Relaxed structures: P-3m1 Ge2As2Te5(0001) on F-43m GaAs(111)B

4 cells of Ge2As2Te5(0001) on 4 of GaAs(111)B, with [2-1-10] along [10-1]; the film is strained by −2.8% and −2.8% in the plane and +3.0% along its normal. The learned potential PET-MAD placed the film on the substrate, for up to three pairs of terminations. DFT then relaxed up to 6 Å on each side of the interface, with the rest of the substrate held and the rest of the film rigid, and the same atoms of each slab alone.

The interface (44 As, 28 Ga, 16 Ge and 40 Te atoms), relaxed in r2SCAN+rVV10:
128
Lattice="7.9899 0 0 -3.9949 6.9194 0 0 0 69.12" pbc="T T F"
As -0.003 0.291 7.44
Ga 3.992 2.481 7.357
As -1.746 3.308 7.439
As 1.741 3.31 7.437
Ga -2.154 5.673 7.357
Ga 2.153 5.671 7.353
As 0 6.915 7.5
Ga 0.002 0.004 9.922
Ga -1.991 3.454 9.922
Ga 1.993 3.455 9.919
Ga 0.003 6.918 9.996
As 1.993 1.155 10.786
As 6.001 1.155 10.787
As 0.002 4.604 10.786
As 3.996 4.611 10.776
Ga 1.998 1.153 13.223
Ga 5.992 1.153 13.223
Ga 0 4.613 13.223
Ga 3.995 4.613 13.223
As 0 2.307 14.038
As 3.995 2.307 14.038
As -1.998 5.766 14.038
As 1.998 5.766 14.038
Ga 0 2.307 16.485
Ga 3.995 2.307 16.485
Ga -1.998 5.766 16.485
Ga 1.998 5.766 16.485
As 0 0 17.3
As 3.995 0 17.3
As -1.997 3.46 17.3
As 1.997 3.46 17.3
Ga 0 0 19.747
Ga 3.995 0 19.747
Ga -1.997 3.46 19.747
Ga 1.997 3.46 19.747
As 1.998 1.153 20.562
As 5.992 1.153 20.562
As 0 4.613 20.562
As 3.995 4.613 20.562
Ga 1.998 1.153 23.009
Ga 5.992 1.153 23.009
Ga 0 4.613 23.009
Ga 3.995 4.613 23.009
As -0.021 2.296 23.808
As 4.015 2.295 23.805
As 1.996 5.79 23.808
As -2 5.768 23.864
Ga -0.134 2.243 26.274
Ga 4.121 2.238 26.273
Ga 1.99 5.92 26.272
Ga -2.01 5.778 26.362
As 1.994 3.466 26.591
As -0.004 0.006 27.286
As 3.98 0.002 27.277
As -2.003 3.479 27.277
Ga 2.01 3.468 28.904
Te 5.99 1.173 29.967
Te 2.001 1.1 30.086
Te -0.054 4.664 30.067
Te 4.056 4.663 30.081
As -0.055 2.319 31.577
As 3.982 2.332 31.622
As 1.975 5.834 31.577
As -2.023 5.795 32.376
Te 4.015 0.046 33.712
Te 7.953 0.039 33.733
Te 5.977 3.446 33.711
Te 1.998 3.477 33.794
Ge 1.995 1.169 35.488
Ge 5.99 1.169 35.488
Ge -0.003 4.629 35.488
Ge 3.992 4.629 35.488
Te -0.002 2.328 37.305
Te 3.993 2.328 37.305
Te -2 5.788 37.305
Te 1.995 5.788 37.305
Ge 0 0.017 39.123
Ge 3.995 0.017 39.123
Ge -1.998 3.477 39.123
Ge 1.997 3.477 39.123
Te 1.996 1.175 40.871
Te 5.991 1.175 40.871
Te -0.001 4.635 40.871
Te 3.994 4.635 40.871
As 0.003 2.325 42.78
As 3.998 2.325 42.78
As -1.994 5.785 42.78
As 2.001 5.785 42.78
Te 0.001 0.023 44.374
Te 3.996 0.023 44.374
Te -1.997 3.482 44.374
Te 1.998 3.482 44.374
Te 1.992 1.172 47.629
Te 5.987 1.172 47.629
Te -0.005 4.632 47.629
Te 3.99 4.632 47.629
As -0.004 2.323 49.223
As 3.991 2.323 49.223
As -2.002 5.782 49.223
As 1.993 5.782 49.223
Te -0.004 0.02 51.133
Te 3.991 0.02 51.133
Te -2.001 3.48 51.133
Te 1.994 3.48 51.133
Ge 1.995 1.169 52.881
Ge 5.99 1.169 52.881
Ge -0.003 4.629 52.881
Ge 3.992 4.629 52.881
Te -0.002 2.328 54.698
Te 3.993 2.328 54.698
Te -2 5.788 54.698
Te 1.995 5.788 54.698
Ge 0 0.017 56.516
Ge 3.995 0.017 56.516
Ge -1.998 3.477 56.516
Ge 1.997 3.477 56.516
Te 1.999 1.177 58.261
Te 5.994 1.177 58.261
Te 0.002 4.636 58.261
Te 3.997 4.636 58.261
As 0.004 2.325 60.131
As 3.999 2.325 60.131
As -1.994 5.785 60.131
As 2.001 5.785 60.131
Te 0 0.023 61.751
Te 3.995 0.023 61.751
Te -1.998 3.483 61.751
Te 1.997 3.483 61.751

The strained slab of P-3m1 Ge2As2Te5(0001) alone (16 As, 16 Ge and 40 Te atoms), relaxed in r2SCAN+rVV10:
72
Lattice="7.9899 0 0 -3.9949 6.9194 0 0 0 44.8" pbc="T T F"
Te 2.03 1.159 6.653
Te 6.025 1.159 6.653
Te 0.033 4.618 6.653
Te 4.028 4.618 6.653
As -0.051 2.357 8.233
As 3.944 2.357 8.233
As -2.049 5.816 8.233
As 1.946 5.816 8.233
Te 0.033 0.005 10.131
Te 4.028 0.005 10.131
Te -1.965 3.465 10.131
Te 2.03 3.465 10.131
Ge 1.996 1.174 11.884
Ge 5.991 1.174 11.884
Ge -0.001 4.633 11.884
Ge 3.994 4.633 11.884
Te -0.001 2.332 13.701
Te 3.994 2.332 13.701
Te -1.999 5.792 13.701
Te 1.996 5.792 13.701
Ge 0.001 0.022 15.52
Ge 3.996 0.022 15.52
Ge -1.997 3.481 15.52
Ge 1.998 3.481 15.52
Te 1.998 1.18 17.267
Te 5.993 1.18 17.267
Te 0 4.639 17.267
Te 3.995 4.639 17.267
As 0.004 2.329 19.177
As 3.999 2.329 19.177
As -1.993 5.789 19.177
As 2.002 5.789 19.177
Te 0.002 0.027 20.771
Te 3.997 0.027 20.771
Te -1.996 3.487 20.771
Te 2 3.487 20.771
Te 1.993 1.177 24.026
Te 5.988 1.177 24.026
Te -0.004 4.636 24.026
Te 3.991 4.636 24.026
As -0.003 2.327 25.619
As 3.992 2.327 25.619
As -2 5.787 25.619
As 1.995 5.787 25.619
Te -0.003 0.025 27.53
Te 3.992 0.025 27.53
Te -2 3.485 27.53
Te 1.995 3.485 27.53
Ge 1.996 1.174 29.277
Ge 5.991 1.174 29.277
Ge -0.001 4.633 29.277
Ge 3.994 4.633 29.277
Te -0.001 2.332 31.095
Te 3.994 2.332 31.095
Te -1.999 5.792 31.095
Te 1.996 5.792 31.095
Ge 0.001 0.022 32.913
Ge 3.996 0.022 32.913
Ge -1.997 3.481 32.913
Ge 1.998 3.481 32.913
Te 2.001 1.181 34.657
Te 5.996 1.181 34.657
Te 0.003 4.641 34.657
Te 3.998 4.641 34.657
As 0.005 2.33 36.527
As 4 2.33 36.527
As -1.992 5.789 36.527
As 2.002 5.789 36.527
Te 0.001 0.028 38.148
Te 3.996 0.028 38.148
Te -1.996 3.488 38.148
Te 1.999 3.488 38.148

The interface (44 As, 28 Ga, 16 Ge and 40 Te atoms), relaxed in r2SCAN+rVV10:
128
Lattice="7.9899 0 0 -3.9949 6.9194 0 0 0 71.68" pbc="T T F"
As -2.003 5.761 7.495
Ga -2.003 3.704 9.053
Ga -3.782 6.794 9.062
Ga -0.223 6.79 9.064
As 5.984 1.148 9.582
Ga 1.994 3.463 9.937
As 1.994 1.129 10.202
As -0.03 4.619 10.202
As 4.017 4.624 10.205
Ga 5.992 1.155 12.299
Ga 1.997 1.166 12.623
Ga 0.011 4.606 12.623
Ga 3.985 4.607 12.627
As 0 2.307 13.357
As 3.995 2.307 13.357
As -1.998 5.766 13.357
As 1.998 5.766 13.357
Ga 0 2.307 15.804
Ga 3.995 2.307 15.804
Ga -1.998 5.766 15.804
Ga 1.998 5.766 15.804
As 0 0 16.619
As 3.995 0 16.619
As -1.997 3.46 16.619
As 1.997 3.46 16.619
Ga 0 0 19.066
Ga 3.995 0 19.066
Ga -1.997 3.46 19.066
Ga 1.997 3.46 19.066
As 1.998 1.153 19.881
As 5.992 1.153 19.881
As 0 4.613 19.881
As 3.995 4.613 19.881
Ga 1.998 1.153 22.328
Ga 5.992 1.153 22.328
Ga 0 4.613 22.328
Ga 3.995 4.613 22.328
As 0 2.307 23.143
As 3.995 2.307 23.143
As -1.998 5.766 23.143
As 1.998 5.766 23.143
Ga 0.004 2.288 25.595
Ga 3.995 2.311 25.598
Ga -2.006 5.775 25.594
Ga 2.018 5.778 25.595
As -1.975 3.469 26.41
As 1.979 3.474 26.417
As -3.986 6.918 26.401
As 0.007 6.902 26.412
Ga 4.012 0.488 28.798
Ga 2.46 3.2 28.795
Ga 5.582 3.211 28.796
Ga -3.972 6.914 28.838
As 1.957 1.118 29.896
As 6.076 1.113 29.884
As 4.012 4.677 29.896
Te 0.016 2.342 32.698
Te 4.01 2.317 32.675
Te -1.952 5.76 32.658
Te 1.995 5.766 32.7
As 3.952 0.034 34.237
As 5.959 3.509 34.235
As 7.929 0.053 34.307
As 1.961 3.499 34.269
Te 2.01 1.156 36.21
Te 6.019 1.158 36.197
Te 0.018 4.622 36.222
Te 4.016 4.632 36.21
Ge -0.004 2.325 37.933
Ge 3.991 2.325 37.933
Ge -2.001 5.785 37.933
Ge 1.994 5.785 37.933
Te -0.004 0.024 39.75
Te 3.991 0.024 39.75
Te -2.001 3.484 39.75
Te 1.994 3.484 39.75
Ge 1.996 1.173 41.569
Ge 5.991 1.173 41.569
Ge -0.001 4.633 41.569
Ge 3.993 4.633 41.569
Te -0.002 2.331 43.317
Te 3.993 2.331 43.317
Te -2 5.791 43.317
Te 1.995 5.791 43.317
As 0.002 0.021 45.226
As 3.997 0.021 45.226
As -1.996 3.481 45.226
As 1.999 3.481 45.226
Te 1.997 1.179 46.82
Te 5.992 1.179 46.82
Te 0 4.638 46.82
Te 3.995 4.638 46.82
Te -0.007 2.329 50.075
Te 3.988 2.329 50.075
Te -2.004 5.788 50.075
Te 1.991 5.788 50.075
As -0.005 0.019 51.668
As 3.99 0.019 51.668
As -2.003 3.479 51.668
As 1.992 3.479 51.668
Te 1.992 1.177 53.579
Te 5.987 1.177 53.579
Te -0.005 4.636 53.579
Te 3.99 4.636 53.579
Ge -0.004 2.325 55.326
Ge 3.991 2.325 55.326
Ge -2.001 5.785 55.326
Ge 1.994 5.785 55.326
Te -0.004 0.024 57.144
Te 3.991 0.024 57.144
Te -2.001 3.484 57.144
Te 1.994 3.484 57.144
Ge 1.996 1.173 58.962
Ge 5.991 1.173 58.962
Ge -0.001 4.633 58.962
Ge 3.993 4.633 58.962
Te 0.001 2.333 60.706
Te 3.996 2.333 60.706
Te -1.997 5.793 60.706
Te 1.998 5.793 60.706
As 0.003 0.022 62.576
As 3.998 0.022 62.576
As -1.995 3.481 62.576
As 2 3.481 62.576
Te 1.996 1.18 64.197
Te 5.991 1.18 64.197
Te -0.001 4.639 64.197
Te 3.994 4.639 64.197
